Relaxed structures from a DFT study of CdTe (F-43m); in tension along [100]

They can include metastable forms, forms that only their symmetry keeps from distorting, and reference structures, such as a clean host or a free molecule. Many lattices were held, and may come from another functional.

The crystal (CdTe), relaxed in r2SCAN with its tensile strain held at 1% and its other strains free:
{"group": "I-4m2", "cell": {"a": 4.616, "c": 6.619}, "sites": [["Cd", "2a", 0, 0, 0], ["Te", "2d", 0, 0.5, 0.75]]}

The crystal (CdTe), relaxed in r2SCAN with its tensile strain held at 2.5% and its other strains free:
{"group": "I-4m2", "cell": {"a": 4.588, "c": 6.717}, "sites": [["Cd", "2a", 0, 0, 0], ["Te", "2d", 0, 0.5, 0.75]]}

The crystal (CdTe), relaxed in r2SCAN with its tensile strain held at 5% and its other strains free:
{"group": "I-4m2", "cell": {"a": 4.544, "c": 6.881}, "sites": [["Cd", "2a", 0, 0, 0], ["Te", "2d", 0, 0.5, 0.75]]}

The crystal (CdTe), relaxed in r2SCAN with its tensile strain held at 7.5% and its other strains free:
{"group": "I-4m2", "cell": {"a": 4.502, "c": 7.045}, "sites": [["Cd", "2a", 0, 0, 0], ["Te", "2d", 0, 0.5, 0.75]]}

The crystal (CdTe), relaxed in r2SCAN with its tensile strain held at 10% and its other strains free:
{"group": "I-4m2", "cell": {"a": 4.462, "c": 7.209}, "sites": [["Cd", "2a", 0, 0, 0], ["Te", "2d", 0, 0.5, 0.75]]}

The crystal (CdTe), relaxed in r2SCAN with its tensile strain held at 12.5% and its other strains free:
{"group": "I-4m2", "cell": {"a": 4.425, "c": 7.373}, "sites": [["Cd", "2a", 0, 0, 0], ["Te", "2d", 0, 0.5, 0.75]]}

The crystal (CdTe), relaxed in r2SCAN with its tensile strain held at 15% and its other strains free:
{"group": "I-4m2", "cell": {"a": 4.39, "c": 7.537}, "sites": [["Cd", "2a", 0, 0, 0], ["Te", "2d", 0, 0.5, 0.75]]}

The crystal (CdTe), relaxed in r2SCAN with its tensile strain held at 17.5% and its other strains free:
{"group": "I-4m2", "cell": {"a": 4.357, "c": 7.7}, "sites": [["Cd", "2a", 0, 0, 0], ["Te", "2d", 0, 0.5, 0.75]]}

The crystal (CdTe), relaxed in r2SCAN with its tensile strain held at 20% and its other strains free:
{"group": "I-4m2", "cell": {"a": 4.327, "c": 7.864}, "sites": [["Cd", "2a", 0, 0, 0], ["Te", "2d", 0, 0.5, 0.75]]}

The crystal (CdTe), relaxed in r2SCAN with its tensile strain held at 22.5% and its other strains free:
{"group": "I-4m2", "cell": {"a": 4.3, "c": 8.028}, "sites": [["Cd", "2a", 0, 0, 0], ["Te", "2d", 0, 0.5, 0.75]]}

The crystal (CdTe), relaxed in r2SCAN with its tensile strain held at 25% and its other strains free:
{"group": "I-4m2", "cell": {"a": 4.275, "c": 8.192}, "sites": [["Cd", "2a", 0, 0, 0], ["Te", "2d", 0, 0.5, 0.75]]}

The crystal (CdTe), relaxed in r2SCAN with its tensile strain held at 27.5% and its other strains free:
{"group": "I-4m2", "cell": {"a": 4.253, "c": 8.356}, "sites": [["Cd", "2a", 0, 0, 0], ["Te", "2d", 0, 0.5, 0.75]]}

The crystal (CdTe), relaxed in r2SCAN with its tensile strain held at 30% and its other strains free:
{"group": "I-4m2", "cell": {"a": 4.232, "c": 8.52}, "sites": [["Cd", "2a", 0, 0, 0], ["Te", "2d", 0, 0.5, 0.75]]}

The crystal (CdTe), relaxed in r2SCAN with its tensile strain held at 32.5% and its other strains free:
{"group": "I-4m2", "cell": {"a": 4.213, "c": 8.683}, "sites": [["Cd", "2a", 0, 0, 0], ["Te", "2d", 0, 0.5, 0.75]]}

The crystal (CdTe), relaxed in r2SCAN with its tensile strain held at 35% and its other strains free:
{"group": "I-4m2", "cell": {"a": 4.195, "c": 8.847}, "sites": [["Cd", "2a", 0, 0, 0], ["Te", "2d", 0, 0.5, 0.75]]}

The crystal (CdTe), relaxed in r2SCAN with its tensile strain held at 37.5% and its other strains free:
{"group": "I-4m2", "cell": {"a": 4.178, "c": 9.011}, "sites": [["Cd", "2a", 0, 0, 0], ["Te", "2d", 0, 0.5, 0.75]]}

The crystal (CdTe), relaxed in r2SCAN with its tensile strain held at 40% and its other strains free:
{"group": "I-4m2", "cell": {"a": 4.159, "c": 9.175}, "sites": [["Cd", "2a", 0, 0, 0], ["Te", "2d", 0, 0.5, 0.75]]}

The crystal (CdTe), relaxed in r2SCAN with its tensile strain held at 45% and its other strains free:
{"group": "I-4m2", "cell": {"a": 4.086, "c": 9.503}, "sites": [["Cd", "2a", 0, 0, 0], ["Te", "2d", 0, 0.5, 0.75]]}

The crystal (CdTe), relaxed in r2SCAN with its tensile strain held at 47.5% and its other strains free:
{"group": "I-4m2", "cell": {"a": 3.998, "c": 9.667}, "sites": [["Cd", "2a", 0, 0, 0], ["Te", "2d", 0, 0.5, 0.75]]}

The crystal (CdTe), relaxed in r2SCAN with its tensile strain held at 42.5% and its other strains free:
{"group": "I-4m2", "cell": {"a": 4.127, "c": 9.339}, "sites": [["Cd", "2a", 0, 0, 0], ["Te", "2d", 0, 0.5, 0.75]]}

The crystal (CdTe), relaxed in PBEsol with its tensile strain held at 1% and its other strains free:
{"group": "I-4m2", "cell": {"a": 4.57, "c": 6.554}, "sites": [["Cd", "2a", 0, 0, 0], ["Te", "2d", 0, 0.5, 0.75]]}

The crystal (CdTe), relaxed in PBEsol with its tensile strain held at 2.5% and its other strains free:
{"group": "I-4m2", "cell": {"a": 4.542, "c": 6.651}, "sites": [["Cd", "2a", 0, 0, 0], ["Te", "2d", 0, 0.5, 0.75]]}

The crystal (CdTe), relaxed in PBEsol with its tensile strain held at 5% and its other strains free:
{"group": "I-4m2", "cell": {"a": 4.499, "c": 6.813}, "sites": [["Cd", "2a", 0, 0, 0], ["Te", "2d", 0, 0.5, 0.75]]}

The crystal (CdTe), relaxed in PBEsol with its tensile strain held at 7.5% and its other strains free:
{"group": "I-4m2", "cell": {"a": 4.456, "c": 6.976}, "sites": [["Cd", "2a", 0, 0, 0], ["Te", "2d", 0, 0.5, 0.75]]}

The crystal (CdTe), relaxed in PBEsol with its tensile strain held at 10% and its other strains free:
{"group": "I-4m2", "cell": {"a": 4.416, "c": 7.138}, "sites": [["Cd", "2a", 0, 0, 0], ["Te", "2d", 0, 0.5, 0.75]]}

The crystal (CdTe), relaxed in PBEsol with its tensile strain held at 12.5% and its other strains free:
{"group": "I-4m2", "cell": {"a": 4.378, "c": 7.3}, "sites": [["Cd", "2a", 0, 0, 0], ["Te", "2d", 0, 0.5, 0.75]]}

The crystal (CdTe), relaxed in PBEsol with its tensile strain held at 15% and its other strains free:
{"group": "I-4m2", "cell": {"a": 4.342, "c": 7.462}, "sites": [["Cd", "2a", 0, 0, 0], ["Te", "2d", 0, 0.5, 0.75]]}

The crystal (CdTe), relaxed in PBEsol with its tensile strain held at 17.5% and its other strains free:
{"group": "I-4m2", "cell": {"a": 4.308, "c": 7.624}, "sites": [["Cd", "2a", 0, 0, 0], ["Te", "2d", 0, 0.5, 0.75]]}

The crystal (CdTe), relaxed in PBEsol with its tensile strain held at 20% and its other strains free:
{"group": "I-4m2", "cell": {"a": 4.277, "c": 7.787}, "sites": [["Cd", "2a", 0, 0, 0], ["Te", "2d", 0, 0.5, 0.75]]}

The crystal (CdTe), relaxed in PBEsol with its tensile strain held at 22.5% and its other strains free:
{"group": "I-4m2", "cell": {"a": 4.248, "c": 7.949}, "sites": [["Cd", "2a", 0, 0, 0], ["Te", "2d", 0, 0.5, 0.75]]}

The crystal (CdTe), relaxed in PBEsol with its tensile strain held at 25% and its other strains free:
{"group": "I-4m2", "cell": {"a": 4.221, "c": 8.111}, "sites": [["Cd", "2a", 0, 0, 0], ["Te", "2d", 0, 0.5, 0.75]]}

The crystal (CdTe), relaxed in PBEsol with its tensile strain held at 27.5% and its other strains free:
{"group": "I-4m2", "cell": {"a": 4.196, "c": 8.273}, "sites": [["Cd", "2a", 0, 0, 0], ["Te", "2d", 0, 0.5, 0.75]]}

The crystal (CdTe), relaxed in PBEsol with its tensile strain held at 30% and its other strains free:
{"group": "I-4m2", "cell": {"a": 4.172, "c": 8.436}, "sites": [["Cd", "2a", 0, 0, 0], ["Te", "2d", 0, 0.5, 0.75]]}

The crystal (CdTe), relaxed in PBEsol with its tensile strain held at 32.5% and its other strains free:
{"group": "I-4m2", "cell": {"a": 4.149, "c": 8.598}, "sites": [["Cd", "2a", 0, 0, 0], ["Te", "2d", 0, 0.5, 0.75]]}

The crystal (CdTe), relaxed in PBEsol with its tensile strain held at 35% and its other strains free:
{"group": "I-4m2", "cell": {"a": 4.125, "c": 8.76}, "sites": [["Cd", "2a", 0, 0, 0], ["Te", "2d", 0, 0.5, 0.75]]}

The crystal (CdTe), relaxed in PBEsol with its tensile strain held at 40% and its other strains free:
{"group": "I-4m2", "cell": {"a": 4.039, "c": 9.084}, "sites": [["Cd", "2a", 0, 0, 0], ["Te", "2d", 0, 0.5, 0.75]]}

The crystal (CdTe), relaxed in PBEsol with its tensile strain held at 42.5% and its other strains free:
{"group": "I-4m2", "cell": {"a": 3.961, "c": 9.247}, "sites": [["Cd", "2a", 0, 0, 0], ["Te", "2d", 0, 0.5, 0.75]]}

The crystal (CdTe), relaxed in PBEsol with its tensile strain held at 37.5% and its other strains free:
{"group": "I-4m2", "cell": {"a": 4.085, "c": 8.922}, "sites": [["Cd", "2a", 0, 0, 0], ["Te", "2d", 0, 0.5, 0.75]]}

The crystal (CdTe), relaxed in RPBE with its tensile strain held at 1% and its other strains free:
{"group": "I-4m2", "cell": {"a": 4.732, "c": 6.784}, "sites": [["Cd", "2a", 0, 0, 0], ["Te", "2d", 0, 0.5, 0.75]]}

The crystal (CdTe), relaxed in RPBE with its tensile strain held at 2.5% and its other strains free:
{"group": "I-4m2", "cell": {"a": 4.705, "c": 6.885}, "sites": [["Cd", "2a", 0, 0, 0], ["Te", "2d", 0, 0.5, 0.75]]}

The crystal (CdTe), relaxed in RPBE with its tensile strain held at 5% and its other strains free:
{"group": "I-4m2", "cell": {"a": 4.664, "c": 7.053}, "sites": [["Cd", "2a", 0, 0, 0], ["Te", "2d", 0, 0.5, 0.75]]}

The crystal (CdTe), relaxed in RPBE with its tensile strain held at 7.5% and its other strains free:
{"group": "I-4m2", "cell": {"a": 4.623, "c": 7.221}, "sites": [["Cd", "2a", 0, 0, 0], ["Te", "2d", 0, 0.5, 0.75]]}

The crystal (CdTe), relaxed in RPBE with its tensile strain held at 10% and its other strains free:
{"group": "I-4m2", "cell": {"a": 4.586, "c": 7.388}, "sites": [["Cd", "2a", 0, 0, 0], ["Te", "2d", 0, 0.5, 0.75]]}

The crystal (CdTe), relaxed in RPBE with its tensile strain held at 12.5% and its other strains free:
{"group": "I-4m2", "cell": {"a": 4.551, "c": 7.556}, "sites": [["Cd", "2a", 0, 0, 0], ["Te", "2d", 0, 0.5, 0.75]]}

The crystal (CdTe), relaxed in RPBE with its tensile strain held at 15% and its other strains free:
{"group": "I-4m2", "cell": {"a": 4.519, "c": 7.724}, "sites": [["Cd", "2a", 0, 0, 0], ["Te", "2d", 0, 0.5, 0.75]]}

The crystal (CdTe), relaxed in RPBE with its tensile strain held at 17.5% and its other strains free:
{"group": "I-4m2", "cell": {"a": 4.489, "c": 7.892}, "sites": [["Cd", "2a", 0, 0, 0], ["Te", "2d", 0, 0.5, 0.75]]}

The crystal (CdTe), relaxed in RPBE with its tensile strain held at 20% and its other strains free:
{"group": "I-4m2", "cell": {"a": 4.462, "c": 8.06}, "sites": [["Cd", "2a", 0, 0, 0], ["Te", "2d", 0, 0.5, 0.75]]}

The crystal (CdTe), relaxed in RPBE with its tensile strain held at 22.5% and its other strains free:
{"group": "I-4m2", "cell": {"a": 4.437, "c": 8.228}, "sites": [["Cd", "2a", 0, 0, 0], ["Te", "2d", 0, 0.5, 0.75]]}

The crystal (CdTe), relaxed in RPBE with its tensile strain held at 25% and its other strains free:
{"group": "I-4m2", "cell": {"a": 4.415, "c": 8.396}, "sites": [["Cd", "2a", 0, 0, 0], ["Te", "2d", 0, 0.5, 0.75]]}

The crystal (CdTe), relaxed in RPBE with its tensile strain held at 27.5% and its other strains free:
{"group": "I-4m2", "cell": {"a": 4.395, "c": 8.564}, "sites": [["Cd", "2a", 0, 0, 0], ["Te", "2d", 0, 0.5, 0.75]]}

The crystal (CdTe), relaxed in RPBE with its tensile strain held at 30% and its other strains free:
{"group": "I-4m2", "cell": {"a": 4.377, "c": 8.732}, "sites": [["Cd", "2a", 0, 0, 0], ["Te", "2d", 0, 0.5, 0.75]]}

The crystal (CdTe), relaxed in RPBE with its tensile strain held at 32.5% and its other strains free:
{"group": "I-4m2", "cell": {"a": 4.36, "c": 8.9}, "sites": [["Cd", "2a", 0, 0, 0], ["Te", "2d", 0, 0.5, 0.75]]}

The crystal (CdTe), relaxed in RPBE with its tensile strain held at 35% and its other strains free:
{"group": "I-4m2", "cell": {"a": 4.346, "c": 9.068}, "sites": [["Cd", "2a", 0, 0, 0], ["Te", "2d", 0, 0.5, 0.75]]}

The crystal (CdTe), relaxed in RPBE with its tensile strain held at 37.5% and its other strains free:
{"group": "I-4m2", "cell": {"a": 4.33, "c": 9.236}, "sites": [["Cd", "2a", 0, 0, 0], ["Te", "2d", 0, 0.5, 0.75]]}

The crystal (CdTe), relaxed in RPBE with its tensile strain held at 40% and its other strains free:
{"group": "I-4m2", "cell": {"a": 4.313, "c": 9.404}, "sites": [["Cd", "2a", 0, 0, 0], ["Te", "2d", 0, 0.5, 0.75]]}

The crystal (CdTe), relaxed in RPBE with its tensile strain held at 45% and its other strains free:
{"group": "I-4m2", "cell": {"a": 4.251, "c": 9.739}, "sites": [["Cd", "2a", 0, 0, 0], ["Te", "2d", 0, 0.5, 0.75]]}

The crystal (CdTe), relaxed in RPBE with its tensile strain held at 47.5% and its other strains free:
{"group": "I-4m2", "cell": {"a": 4.176, "c": 9.907}, "sites": [["Cd", "2a", 0, 0, 0], ["Te", "2d", 0, 0.5, 0.75]]}

The crystal (CdTe), relaxed in RPBE with its tensile strain held at 42.5% and its other strains free:
{"group": "I-4m2", "cell": {"a": 4.285, "c": 9.571}, "sites": [["Cd", "2a", 0, 0, 0], ["Te", "2d", 0, 0.5, 0.75]]}
